Relaxed structures from a DFT study of an adlayer of atomic Al on Al-terminated γ-TiAl(110)

They can include metastable forms and reference structures, such as a clean host or a free molecule. Learned potentials proposed many of the starting structures, and made any amorphous part.

A slab (Al49Ti36), relaxed in rev-vdW-DF2 with the first 48 atoms held:
85
Lattice="12.1905 0 0 -4.0635 11.2331 0 0 0 25" pbc="T T F"
Al 0 1.404 6
Al 4.064 1.404 6
Al 8.127 1.404 6
Al 0 4.212 6
Al 4.064 4.212 6
Al 8.127 4.212 6
Al 0 7.021 6
Al 4.064 7.021 6
Al 8.127 7.021 6
Al 0 9.829 6
Al 4.064 9.829 6
Al 8.127 9.829 6
Ti 2.032 0 7.404
Ti 6.095 0 7.404
Ti 10.159 0 7.404
Ti 2.032 2.808 7.404
Ti 6.095 2.808 7.404
Ti 10.159 2.808 7.404
Ti -2.032 5.617 7.404
Ti 2.032 5.617 7.404
Ti 6.095 5.617 7.404
Ti -2.032 8.425 7.404
Ti 2.032 8.425 7.404
Ti 6.095 8.425 7.404
Al 0 1.404 8.808
Al 4.064 1.404 8.808
Al 8.127 1.404 8.808
Al 0 4.212 8.808
Al 4.064 4.212 8.808
Al 8.127 4.212 8.808
Al 0 7.021 8.808
Al 4.064 7.021 8.808
Al 8.127 7.021 8.808
Al 0 9.829 8.808
Al 4.064 9.829 8.808
Al 8.127 9.829 8.808
Ti 2.032 0 10.212
Ti 6.095 0 10.212
Ti 10.159 0 10.212
Ti 2.032 2.808 10.212
Ti 6.095 2.808 10.212
Ti 10.159 2.808 10.212
Ti -2.032 5.617 10.212
Ti 2.032 5.617 10.212
Ti 6.095 5.617 10.212
Ti -2.032 8.425 10.212
Ti 2.032 8.425 10.212
Ti 6.095 8.425 10.212
Al 0.019 1.396 11.628
Al 4.062 1.391 11.62
Al 8.11 1.394 11.628
Al 0.017 4.222 11.628
Al 4.065 4.225 11.621
Al 8.109 4.221 11.628
Al -0.005 7.01 11.642
Al 4.068 7.033 11.635
Al 8.128 7.017 11.642
Al -0.004 9.816 11.635
Al 4.069 9.84 11.642
Al 8.127 9.833 11.642
Ti 10.159 2.808 12.88
Ti 2.097 2.81 13.026
Ti 6.031 2.806 13.026
Ti 2.055 5.62 13.05
Ti 6.08 5.621 13.046
Ti 2.031 8.425 13.049
Ti -2.016 11.229 13.046
Ti 2.008 11.23 13.049
Ti 10.168 0.039 13.092
Ti 10.149 5.577 13.092
Ti -2.038 8.403 13.055
Ti 6.102 8.447 13.055
Al 0.094 1.425 14.384
Al 4.059 1.391 14.366
Al 8.037 1.421 14.382
Al 0.09 4.194 14.382
Al 4.068 4.225 14.366
Al 8.033 4.191 14.384
Al 0.007 7.002 14.372
Al 4.07 7.037 14.367
Al 8.111 7.009 14.379
Al -0.007 9.812 14.367
Al 4.057 9.847 14.371
Al 8.143 9.84 14.378
Al 10.159 2.808 15.559

A slab (Al49Ti36), relaxed in rev-vdW-DF2 with the first 48 atoms held:
85
Lattice="12.1905 0 0 -4.0635 11.2331 0 0 0 25" pbc="T T F"
Al 0 1.404 6
Al 4.064 1.404 6
Al 8.127 1.404 6
Al 0 4.212 6
Al 4.064 4.212 6
Al 8.127 4.212 6
Al 0 7.021 6
Al 4.064 7.021 6
Al 8.127 7.021 6
Al 0 9.829 6
Al 4.064 9.829 6
Al 8.127 9.829 6
Ti 2.032 0 7.404
Ti 6.095 0 7.404
Ti 10.159 0 7.404
Ti 2.032 2.808 7.404
Ti 6.095 2.808 7.404
Ti 10.159 2.808 7.404
Ti -2.032 5.617 7.404
Ti 2.032 5.617 7.404
Ti 6.095 5.617 7.404
Ti -2.032 8.425 7.404
Ti 2.032 8.425 7.404
Ti 6.095 8.425 7.404
Al 0 1.404 8.808
Al 4.064 1.404 8.808
Al 8.127 1.404 8.808
Al 0 4.212 8.808
Al 4.064 4.212 8.808
Al 8.127 4.212 8.808
Al 0 7.021 8.808
Al 4.064 7.021 8.808
Al 8.127 7.021 8.808
Al 0 9.829 8.808
Al 4.064 9.829 8.808
Al 8.127 9.829 8.808
Ti 2.032 0 10.212
Ti 6.095 0 10.212
Ti 10.159 0 10.212
Ti 2.032 2.808 10.212
Ti 6.095 2.808 10.212
Ti 10.159 2.808 10.212
Ti -2.032 5.617 10.212
Ti 2.032 5.617 10.212
Ti 6.095 5.617 10.212
Ti -2.032 8.425 10.212
Ti 2.032 8.425 10.212
Ti 6.095 8.425 10.212
Al 0.004 1.417 11.636
Al 4.064 1.401 11.643
Al 8.122 1.392 11.641
Al 0.005 4.223 11.642
Al 4.063 4.216 11.644
Al 8.123 4.199 11.635
Al -0.016 7.01 11.628
Al 4.082 7.012 11.629
Al 8.126 7.008 11.62
Al -0.019 9.838 11.628
Al 4.08 9.838 11.629
Al 8.129 9.842 11.621
Ti 2.03 8.424 12.882
Ti 2.017 0.006 13.047
Ti 10.157 2.807 13.048
Ti 6.114 5.612 13.046
Ti 10.134 5.613 13.048
Ti -2.095 8.424 13.025
Ti 6.161 8.426 13.027
Ti 10.182 0.002 13.05
Ti 2.037 2.831 13.057
Ti 6.092 2.785 13.054
Ti 2.04 5.655 13.094
Ti 2.023 11.194 13.091
Al 0.005 1.42 14.367
Al 4.049 1.394 14.379
Al 8.134 1.384 14.372
Al -0.01 4.231 14.372
Al 4.082 4.224 14.378
Al 8.121 4.195 14.367
Al -0.092 7.038 14.383
Al 4.159 7.041 14.384
Al 8.124 7.009 14.366
Al -0.094 9.808 14.385
Al 4.154 9.809 14.383
Al 8.132 9.842 14.366
Al 2.031 8.423 15.559

A slab (Al51Ti36), relaxed in rev-vdW-DF2 with the first 48 atoms held:
87
Lattice="12.1905 0 0 -4.0635 11.2331 0 0 0 25" pbc="T T F"
Al 0 1.404 6
Al 4.064 1.404 6
Al 8.127 1.404 6
Al 0 4.212 6
Al 4.064 4.212 6
Al 8.127 4.212 6
Al 0 7.021 6
Al 4.064 7.021 6
Al 8.127 7.021 6
Al 0 9.829 6
Al 4.064 9.829 6
Al 8.127 9.829 6
Ti 2.032 0 7.404
Ti 6.095 0 7.404
Ti 10.159 0 7.404
Ti 2.032 2.808 7.404
Ti 6.095 2.808 7.404
Ti 10.159 2.808 7.404
Ti -2.032 5.617 7.404
Ti 2.032 5.617 7.404
Ti 6.095 5.617 7.404
Ti -2.032 8.425 7.404
Ti 2.032 8.425 7.404
Ti 6.095 8.425 7.404
Al 0 1.404 8.808
Al 4.064 1.404 8.808
Al 8.127 1.404 8.808
Al 0 4.212 8.808
Al 4.064 4.212 8.808
Al 8.127 4.212 8.808
Al 0 7.021 8.808
Al 4.064 7.021 8.808
Al 8.127 7.021 8.808
Al 0 9.829 8.808
Al 4.064 9.829 8.808
Al 8.127 9.829 8.808
Ti 2.032 0 10.212
Ti 6.095 0 10.212
Ti 10.159 0 10.212
Ti 2.032 2.808 10.212
Ti 6.095 2.808 10.212
Ti 10.159 2.808 10.212
Ti -2.032 5.617 10.212
Ti 2.032 5.617 10.212
Ti 6.095 5.617 10.212
Ti -2.032 8.425 10.212
Ti 2.032 8.425 10.212
Ti 6.095 8.425 10.212
Al 0.001 1.421 11.632
Al 4.056 1.407 11.636
Al 8.132 1.402 11.633
Al -0.005 4.215 11.634
Al 4.071 4.209 11.635
Al 8.125 4.197 11.632
Al -0.011 7.026 11.627
Al 4.076 7.027 11.627
Al 8.126 7.019 11.622
Al -0.013 9.823 11.628
Al 4.075 9.824 11.626
Al 8.128 9.832 11.622
Ti 2.036 5.633 12.942
Ti 2.029 11.216 12.944
Ti 1.985 0.006 13.042
Ti 10.209 0.002 13.041
Ti 6.141 5.612 13.04
Ti 10.108 5.617 13.041
Ti -2.076 8.425 13.044
Ti 2.032 8.425 13.019
Ti 6.139 8.427 13.043
Ti 2.031 2.82 13.063
Ti 6.097 2.797 13.061
Ti 10.157 2.809 13.069
Al 0.004 1.433 14.373
Al 4.013 1.389 14.386
Al 8.171 1.373 14.371
Al -0.046 4.245 14.37
Al 4.116 4.228 14.385
Al 8.121 4.186 14.373
Al -0.094 7.029 14.392
Al 4.16 7.03 14.395
Al 8.125 7.015 14.363
Al -0.097 9.82 14.396
Al 4.158 9.821 14.392
Al 8.128 9.836 14.364
Al 2.032 5.809 15.658
Al 2.031 11.037 15.661
Al 2.031 8.423 15.872

A slab (Al51Ti36), relaxed in rev-vdW-DF2 with the first 48 atoms held:
87
Lattice="12.1905 0 0 -4.0635 11.2331 0 0 0 25" pbc="T T F"
Al 0 1.404 6
Al 4.064 1.404 6
Al 8.127 1.404 6
Al 0 4.212 6
Al 4.064 4.212 6
Al 8.127 4.212 6
Al 0 7.021 6
Al 4.064 7.021 6
Al 8.127 7.021 6
Al 0 9.829 6
Al 4.064 9.829 6
Al 8.127 9.829 6
Ti 2.032 0 7.404
Ti 6.095 0 7.404
Ti 10.159 0 7.404
Ti 2.032 2.808 7.404
Ti 6.095 2.808 7.404
Ti 10.159 2.808 7.404
Ti -2.032 5.617 7.404
Ti 2.032 5.617 7.404
Ti 6.095 5.617 7.404
Ti -2.032 8.425 7.404
Ti 2.032 8.425 7.404
Ti 6.095 8.425 7.404
Al 0 1.404 8.808
Al 4.064 1.404 8.808
Al 8.127 1.404 8.808
Al 0 4.212 8.808
Al 4.064 4.212 8.808
Al 8.127 4.212 8.808
Al 0 7.021 8.808
Al 4.064 7.021 8.808
Al 8.127 7.021 8.808
Al 0 9.829 8.808
Al 4.064 9.829 8.808
Al 8.127 9.829 8.808
Ti 2.032 0 10.212
Ti 6.095 0 10.212
Ti 10.159 0 10.212
Ti 2.032 2.808 10.212
Ti 6.095 2.808 10.212
Ti 10.159 2.808 10.212
Ti -2.032 5.617 10.212
Ti 2.032 5.617 10.212
Ti 6.095 5.617 10.212
Ti -2.032 8.425 10.212
Ti 2.032 8.425 10.212
Ti 6.095 8.425 10.212
Al 4.064 1.404 11.646
Al 8.115 1.355 11.624
Al 0.012 1.453 11.624
Al -0.009 4.221 11.645
Al 4.081 4.199 11.646
Al 8.119 4.183 11.597
Al -0.017 7.021 11.63
Al 4.081 7.02 11.63
Al 8.127 7.021 11.588
Al -0.017 9.842 11.646
Al 4.072 9.821 11.645
Al 8.135 9.858 11.597
Ti 10.232 0.023 13.017
Ti 1.966 0.077 13.028
Ti 6.161 2.732 13.028
Ti 10.085 2.786 13.017
Ti 6.187 5.598 13.001
Ti 10.058 5.611 13.002
Ti 2.044 5.657 13.023
Ti -2.124 8.443 13.001
Ti 2.02 8.384 13.023
Ti 6.196 8.431 13.002
Ti 2.036 2.906 13.209
Ti 2.028 11.135 13.21
Al -0.218 7.024 14.339
Al 4.282 7.018 14.34
Al 8.127 7.021 14.344
Al -0.048 1.449 14.368
Al 4.064 1.404 14.375
Al 8.175 1.36 14.369
Al -0.242 4.231 14.372
Al 4.311 4.205 14.373
Al 8.118 4.178 14.357
Al -0.248 9.837 14.374
Al 4.306 9.811 14.372
Al 8.136 9.864 14.357
Al 2.033 4.407 15.632
Al 2.03 9.634 15.632
Al 2.032 7.021 15.775

A slab (Al51Ti36), relaxed in rev-vdW-DF2 with the first 48 atoms held:
87
Lattice="12.1905 0 0 -4.0635 11.2331 0 0 0 25" pbc="T T F"
Al 0 1.404 6
Al 4.064 1.404 6
Al 8.127 1.404 6
Al 0 4.212 6
Al 4.064 4.212 6
Al 8.127 4.212 6
Al 0 7.021 6
Al 4.064 7.021 6
Al 8.127 7.021 6
Al 0 9.829 6
Al 4.064 9.829 6
Al 8.127 9.829 6
Ti 2.032 0 7.404
Ti 6.095 0 7.404
Ti 10.159 0 7.404
Ti 2.032 2.808 7.404
Ti 6.095 2.808 7.404
Ti 10.159 2.808 7.404
Ti -2.032 5.617 7.404
Ti 2.032 5.617 7.404
Ti 6.095 5.617 7.404
Ti -2.032 8.425 7.404
Ti 2.032 8.425 7.404
Ti 6.095 8.425 7.404
Al 0 1.404 8.808
Al 4.064 1.404 8.808
Al 8.127 1.404 8.808
Al 0 4.212 8.808
Al 4.064 4.212 8.808
Al 8.127 4.212 8.808
Al 0 7.021 8.808
Al 4.064 7.021 8.808
Al 8.127 7.021 8.808
Al 0 9.829 8.808
Al 4.064 9.829 8.808
Al 8.127 9.829 8.808
Ti 2.032 0 10.212
Ti 6.095 0 10.212
Ti 10.159 0 10.212
Ti 2.032 2.808 10.212
Ti 6.095 2.808 10.212
Ti 10.159 2.808 10.212
Ti -2.032 5.617 10.212
Ti 2.032 5.617 10.212
Ti 6.095 5.617 10.212
Ti -2.032 8.425 10.212
Ti 2.032 8.425 10.212
Ti 6.095 8.425 10.212
Al -0.002 1.412 11.603
Al 4.076 1.412 11.616
Al 8.118 1.401 11.617
Al -0.01 4.213 11.636
Al 4.075 4.223 11.636
Al 8.124 4.22 11.629
Al -0.001 7.01 11.639
Al 4.066 7.023 11.649
Al 8.126 7.032 11.641
Al -0.001 9.822 11.626
Al 4.051 9.81 11.631
Al 8.139 9.821 11.621
Ti 2.042 2.802 12.947
Ti 6.091 11.228 12.919
Ti 2.049 0.028 12.974
Ti 6.142 2.803 13.045
Ti 10.104 2.79 13.039
Ti -2.014 8.428 13.039
Ti 2.016 11.229 13.017
Ti 2.029 5.597 13.073
Ti 6.111 5.63 13.061
Ti 10.142 5.607 13.053
Ti 2.001 8.417 13.061
Ti 6.106 8.455 13.094
Al -0.059 1.412 14.361
Al 4.167 1.421 14.392
Al 8.074 1.361 14.372
Al -0.076 4.194 14.377
Al 4.143 4.207 14.378
Al 8.124 4.21 14.373
Al -0.017 7.008 14.38
Al 4.057 7.021 14.374
Al 8.149 7.033 14.371
Al 0.036 9.843 14.378
Al 3.967 9.82 14.381
Al 8.184 9.839 14.392
Al 6.073 11.052 15.637
Al 2.03 0.166 15.72
Al 2.043 2.803 15.68

A slab (Al54Ti36), relaxed in rev-vdW-DF2 with the first 48 atoms held:
90
Lattice="12.1905 0 0 -4.0635 11.2331 0 0 0 25" pbc="T T F"
Al 0 1.404 6
Al 4.064 1.404 6
Al 8.127 1.404 6
Al 0 4.212 6
Al 4.064 4.212 6
Al 8.127 4.212 6
Al 0 7.021 6
Al 4.064 7.021 6
Al 8.127 7.021 6
Al 0 9.829 6
Al 4.064 9.829 6
Al 8.127 9.829 6
Ti 2.032 0 7.404
Ti 6.095 0 7.404
Ti 10.159 0 7.404
Ti 2.032 2.808 7.404
Ti 6.095 2.808 7.404
Ti 10.159 2.808 7.404
Ti -2.032 5.617 7.404
Ti 2.032 5.617 7.404
Ti 6.095 5.617 7.404
Ti -2.032 8.425 7.404
Ti 2.032 8.425 7.404
Ti 6.095 8.425 7.404
Al 0 1.404 8.808
Al 4.064 1.404 8.808
Al 8.127 1.404 8.808
Al 0 4.212 8.808
Al 4.064 4.212 8.808
Al 8.127 4.212 8.808
Al 0 7.021 8.808
Al 4.064 7.021 8.808
Al 8.127 7.021 8.808
Al 0 9.829 8.808
Al 4.064 9.829 8.808
Al 8.127 9.829 8.808
Ti 2.032 0 10.212
Ti 6.095 0 10.212
Ti 10.159 0 10.212
Ti 2.032 2.808 10.212
Ti 6.095 2.808 10.212
Ti 10.159 2.808 10.212
Ti -2.032 5.617 10.212
Ti 2.032 5.617 10.212
Ti 6.095 5.617 10.212
Ti -2.032 8.425 10.212
Ti 2.032 8.425 10.212
Ti 6.095 8.425 10.212
Al 0 1.404 11.633
Al 4.047 1.403 11.623
Al 8.144 1.406 11.622
Al -0.003 4.215 11.628
Al 4.059 4.209 11.617
Al 8.136 4.213 11.626
Al -0.007 7.019 11.624
Al 4.064 7.02 11.601
Al 8.134 7.023 11.624
Al -0.009 9.829 11.626
Al 4.068 9.832 11.616
Al 8.13 9.826 11.629
Ti 6.095 0.006 12.943
Ti 6.096 2.803 12.943
Ti 10.188 0.004 13.042
Ti 2.002 2.803 13.042
Ti 2.034 5.619 12.977
Ti 6.105 5.616 12.995
Ti 2.022 8.426 12.993
Ti 6.093 8.422 12.978
Ti 10.192 2.818 13.069
Ti 10.145 5.617 13.051
Ti -2.018 8.424 13.051
Ti -2.065 11.223 13.07
Al 0 1.404 14.376
Al 4.019 1.408 14.383
Al 8.171 1.4 14.383
Al -0.024 4.246 14.373
Al 4.049 4.204 14.398
Al 8.166 4.187 14.405
Al -0.067 7.046 14.398
Al 4.062 7.02 14.39
Al 8.195 6.995 14.397
Al 4.078 9.837 14.398
Al 8.15 9.795 14.373
Al -0.038 9.855 14.405
Al 2.012 5.895 15.738
Al 6.115 8.135 15.737
Al 6.098 0.03 15.81
Al 6.093 2.768 15.81
Al 6.086 5.465 15.858
Al 2.04 8.565 15.857

A slab (Al54Ti36), relaxed in rev-vdW-DF2 with the first 48 atoms held:
90
Lattice="12.1905 0 0 -4.0635 11.2331 0 0 0 25" pbc="T T F"
Al 0 1.404 6
Al 4.064 1.404 6
Al 8.127 1.404 6
Al 0 4.212 6
Al 4.064 4.212 6
Al 8.127 4.212 6
Al 0 7.021 6
Al 4.064 7.021 6
Al 8.127 7.021 6
Al 0 9.829 6
Al 4.064 9.829 6
Al 8.127 9.829 6
Ti 2.032 0 7.404
Ti 6.095 0 7.404
Ti 10.159 0 7.404
Ti 2.032 2.808 7.404
Ti 6.095 2.808 7.404
Ti 10.159 2.808 7.404
Ti -2.032 5.617 7.404
Ti 2.032 5.617 7.404
Ti 6.095 5.617 7.404
Ti -2.032 8.425 7.404
Ti 2.032 8.425 7.404
Ti 6.095 8.425 7.404
Al 0 1.404 8.808
Al 4.064 1.404 8.808
Al 8.127 1.404 8.808
Al 0 4.212 8.808
Al 4.064 4.212 8.808
Al 8.127 4.212 8.808
Al 0 7.021 8.808
Al 4.064 7.021 8.808
Al 8.127 7.021 8.808
Al 0 9.829 8.808
Al 4.064 9.829 8.808
Al 8.127 9.829 8.808
Ti 2.032 0 10.212
Ti 6.095 0 10.212
Ti 10.159 0 10.212
Ti 2.032 2.808 10.212
Ti 6.095 2.808 10.212
Ti 10.159 2.808 10.212
Ti -2.032 5.617 10.212
Ti 2.032 5.617 10.212
Ti 6.095 5.617 10.212
Ti -2.032 8.425 10.212
Ti 2.032 8.425 10.212
Ti 6.095 8.425 10.212
Al 0.013 1.41 11.627
Al 4.063 1.406 11.63
Al 8.115 1.399 11.621
Al 0.002 4.204 11.609
Al 4.068 4.21 11.621
Al 8.119 4.205 11.61
Al -0.004 7.023 11.621
Al 4.062 7.029 11.609
Al 8.135 7.028 11.61
Al 0.001 9.827 11.63
Al 4.05 9.824 11.626
Al 8.139 9.834 11.621
Ti 10.158 -0.001 12.956
Ti 6.074 2.795 13.034
Ti 10.148 2.804 12.973
Ti 2.032 5.617 12.96
Ti 6.104 5.627 12.983
Ti 10.149 5.605 12.982
Ti -2.011 8.437 13.034
Ti 6.105 8.429 12.972
Ti 2.061 0.011 13.053
Ti 2.064 2.819 13.065
Ti 1.999 8.415 13.065
Ti 2.003 11.222 13.053
Al 0.047 1.392 14.391
Al 4.074 1.411 14.364
Al 8.074 1.388 14.391
Al 0.008 4.172 14.37
Al 4.1 4.246 14.389
Al 8.084 4.192 14.384
Al -0.035 6.986 14.389
Al 8.17 7.042 14.383
Al 4.053 7.061 14.369
Al -0.011 9.822 14.364
Al 4.016 9.841 14.392
Al 8.18 9.845 14.389
Al 10.159 5.346 15.73
Al 2.031 5.612 15.7
Al 6.092 5.901 15.729
Al 10.159 0.008 15.823
Al 10.147 2.677 15.852
Al 6.106 8.571 15.851

A slab (Al54Ti36), relaxed in rev-vdW-DF2 with the first 48 atoms held:
90
Lattice="12.1905 0 0 -4.0635 11.2331 0 0 0 25" pbc="T T F"
Al 0 1.404 6
Al 4.064 1.404 6
Al 8.127 1.404 6
Al 0 4.212 6
Al 4.064 4.212 6
Al 8.127 4.212 6
Al 0 7.021 6
Al 4.064 7.021 6
Al 8.127 7.021 6
Al 0 9.829 6
Al 4.064 9.829 6
Al 8.127 9.829 6
Ti 2.032 0 7.404
Ti 6.095 0 7.404
Ti 10.159 0 7.404
Ti 2.032 2.808 7.404
Ti 6.095 2.808 7.404
Ti 10.159 2.808 7.404
Ti -2.032 5.617 7.404
Ti 2.032 5.617 7.404
Ti 6.095 5.617 7.404
Ti -2.032 8.425 7.404
Ti 2.032 8.425 7.404
Ti 6.095 8.425 7.404
Al 0 1.404 8.808
Al 4.064 1.404 8.808
Al 8.127 1.404 8.808
Al 0 4.212 8.808
Al 4.064 4.212 8.808
Al 8.127 4.212 8.808
Al 0 7.021 8.808
Al 4.064 7.021 8.808
Al 8.127 7.021 8.808
Al 0 9.829 8.808
Al 4.064 9.829 8.808
Al 8.127 9.829 8.808
Ti 2.032 0 10.212
Ti 6.095 0 10.212
Ti 10.159 0 10.212
Ti 2.032 2.808 10.212
Ti 6.095 2.808 10.212
Ti 10.159 2.808 10.212
Ti -2.032 5.617 10.212
Ti 2.032 5.617 10.212
Ti 6.095 5.617 10.212
Ti -2.032 8.425 10.212
Ti 2.032 8.425 10.212
Ti 6.095 8.425 10.212
Al -0.002 1.415 11.611
Al 4.065 1.406 11.625
Al 8.129 1.406 11.627
Al -0.001 4.211 11.625
Al 4.065 4.202 11.612
Al 8.125 4.211 11.627
Al 0.002 7.022 11.627
Al 4.062 7.032 11.612
Al 8.129 7.022 11.625
Al -0.002 9.828 11.627
Al 4.062 9.827 11.625
Al 8.129 9.818 11.612
Ti 2.019 0.006 12.964
Ti 6.095 0 13.033
Ti 2.032 2.808 13.02
Ti 6.11 2.796 13.045
Ti 10.144 2.82 13.045
Ti -2.032 5.617 13.033
Ti 2.045 5.611 12.965
Ti 6.083 5.622 12.965
Ti -2.017 8.413 13.045
Ti 2.017 8.437 13.045
Ti 6.095 8.425 13.02
Ti 6.108 11.228 12.965
Al -0.043 1.411 14.388
Al 4.139 1.411 14.399
Al 8.094 1.388 14.368
Al -0.076 4.205 14.399
Al 4.107 4.205 14.388
Al 8.16 4.228 14.368
Al -0.033 7.005 14.368
Al 4.021 7.028 14.388
Al 8.203 7.028 14.399
Al 0.033 9.845 14.368
Al 3.988 9.822 14.399
Al 8.17 9.822 14.388
Al 2.039 0.198 15.699
Al 2.025 5.417 15.7
Al 6.102 5.815 15.699
Al 6.089 11.034 15.699
Al 2.032 2.808 15.906
Al 6.095 8.425 15.906

A slab (Al54Ti36), relaxed in rev-vdW-DF2 with the first 48 atoms held:
90
Lattice="12.1905 0 0 -4.0635 11.2331 0 0 0 25" pbc="T T F"
Al 0 1.404 6
Al 4.064 1.404 6
Al 8.127 1.404 6
Al 0 4.212 6
Al 4.064 4.212 6
Al 8.127 4.212 6
Al 0 7.021 6
Al 4.064 7.021 6
Al 8.127 7.021 6
Al 0 9.829 6
Al 4.064 9.829 6
Al 8.127 9.829 6
Ti 2.032 0 7.404
Ti 6.095 0 7.404
Ti 10.159 0 7.404
Ti 2.032 2.808 7.404
Ti 6.095 2.808 7.404
Ti 10.159 2.808 7.404
Ti -2.032 5.617 7.404
Ti 2.032 5.617 7.404
Ti 6.095 5.617 7.404
Ti -2.032 8.425 7.404
Ti 2.032 8.425 7.404
Ti 6.095 8.425 7.404
Al 0 1.404 8.808
Al 4.064 1.404 8.808
Al 8.127 1.404 8.808
Al 0 4.212 8.808
Al 4.064 4.212 8.808
Al 8.127 4.212 8.808
Al 0 7.021 8.808
Al 4.064 7.021 8.808
Al 8.127 7.021 8.808
Al 0 9.829 8.808
Al 4.064 9.829 8.808
Al 8.127 9.829 8.808
Ti 2.032 0 10.212
Ti 6.095 0 10.212
Ti 10.159 0 10.212
Ti 2.032 2.808 10.212
Ti 6.095 2.808 10.212
Ti 10.159 2.808 10.212
Ti -2.032 5.617 10.212
Ti 2.032 5.617 10.212
Ti 6.095 5.617 10.212
Ti -2.032 8.425 10.212
Ti 2.032 8.425 10.212
Ti 6.095 8.425 10.212
Al -0.008 1.399 11.61
Al 4.075 1.406 11.626
Al 8.123 1.4 11.626
Al 0.008 4.213 11.61
Al 4.068 4.22 11.627
Al 8.116 4.215 11.626
Al 0.002 7.018 11.619
Al 4.057 7.021 11.627
Al 8.131 7.007 11.613
Al 0.003 9.842 11.626
Al 4.054 9.83 11.629
Al 8.132 9.836 11.608
Ti 6.112 8.421 12.944
Ti 2.032 0.017 12.982
Ti 2.038 2.805 12.973
Ti 6.094 2.818 13.046
Ti 10.152 2.805 12.968
Ti -2.022 5.596 12.982
Ti 2.045 5.634 13.034
Ti -2.021 8.425 12.969
Ti 2.001 8.433 13.036
Ti 6.07 11.208 13.043
Ti 6.12 0.002 13.07
Ti 6.073 5.63 13.074
Al -0.051 1.39 14.388
Al 4.133 1.385 14.395
Al 8.099 1.425 14.378
Al 0.055 4.223 14.387
Al 4.081 4.202 14.373
Al 8.06 4.239 14.399
Al 0.034 7.026 14.39
Al 3.991 7.037 14.381
Al 8.149 7.027 14.386
Al 0.034 9.831 14.393
Al 4.005 9.81 14.382
Al 8.145 9.813 14.383
Al 2.026 2.514 15.71
Al 10.158 3.097 15.703
Al 6.08 8.408 15.687
Al -2.02 5.749 15.872
Al -2.046 8.421 15.859
Al -2.034 11.094 15.869

A slab (Al57Ti36), relaxed in rev-vdW-DF2 with the first 48 atoms held:
93
Lattice="12.1905 0 0 -4.0635 11.2331 0 0 0 25" pbc="T T F"
Al 0 1.404 6
Al 4.064 1.404 6
Al 8.127 1.404 6
Al 0 4.212 6
Al 4.064 4.212 6
Al 8.127 4.212 6
Al 0 7.021 6
Al 4.064 7.021 6
Al 8.127 7.021 6
Al 0 9.829 6
Al 4.064 9.829 6
Al 8.127 9.829 6
Ti 2.032 0 7.404
Ti 6.095 0 7.404
Ti 10.159 0 7.404
Ti 2.032 2.808 7.404
Ti 6.095 2.808 7.404
Ti 10.159 2.808 7.404
Ti -2.032 5.617 7.404
Ti 2.032 5.617 7.404
Ti 6.095 5.617 7.404
Ti -2.032 8.425 7.404
Ti 2.032 8.425 7.404
Ti 6.095 8.425 7.404
Al 0 1.404 8.808
Al 4.064 1.404 8.808
Al 8.127 1.404 8.808
Al 0 4.212 8.808
Al 4.064 4.212 8.808
Al 8.127 4.212 8.808
Al 0 7.021 8.808
Al 4.064 7.021 8.808
Al 8.127 7.021 8.808
Al 0 9.829 8.808
Al 4.064 9.829 8.808
Al 8.127 9.829 8.808
Ti 2.032 0 10.212
Ti 6.095 0 10.212
Ti 10.159 0 10.212
Ti 2.032 2.808 10.212
Ti 6.095 2.808 10.212
Ti 10.159 2.808 10.212
Ti -2.032 5.617 10.212
Ti 2.032 5.617 10.212
Ti 6.095 5.617 10.212
Ti -2.032 8.425 10.212
Ti 2.032 8.425 10.212
Ti 6.095 8.425 10.212
Al -0.006 1.402 11.605
Al 4.073 1.404 11.624
Al 8.123 1.403 11.629
Al 0.006 4.214 11.605
Al 4.067 4.213 11.629
Al 8.117 4.212 11.624
Al 0.007 7.024 11.609
Al 4.066 7.019 11.623
Al 8.116 7.016 11.623
Al 0.011 9.833 11.623
Al 4.061 9.831 11.624
Al 8.12 9.825 11.609
Ti 2.024 0.004 12.947
Ti -2.024 5.611 12.947
Ti 6.103 0.023 13.048
Ti 2.027 2.804 12.957
Ti 10.163 2.812 12.957
Ti 2.027 5.621 12.996
Ti 6.088 5.593 13.047
Ti -2.032 8.424 12.963
Ti 2.034 8.43 13.007
Ti 6.094 8.419 13.008
Ti 6.1 11.229 12.996
Ti 6.095 2.808 13.07
Al 0.006 1.422 14.409
Al 4.083 1.389 14.395
Al 8.105 1.427 14.407
Al -0.005 4.195 14.409
Al 4.086 4.19 14.406
Al 8.106 4.227 14.396
Al -0.042 6.979 14.407
Al 4.103 6.999 14.395
Al 8.125 7.037 14.405
Al 0.001 9.81 14.406
Al 4.027 9.849 14.395
Al 8.169 9.869 14.408
Al 2.015 2.729 15.839
Al 10.175 2.891 15.838
Al -2.033 5.649 15.845
Al 2.021 8.095 15.76
Al -2.032 8.425 15.844
Al 6.107 8.753 15.76
Al -2.033 11.204 15.845
Al 10.186 0.19 15.879
Al 2.006 5.428 15.881
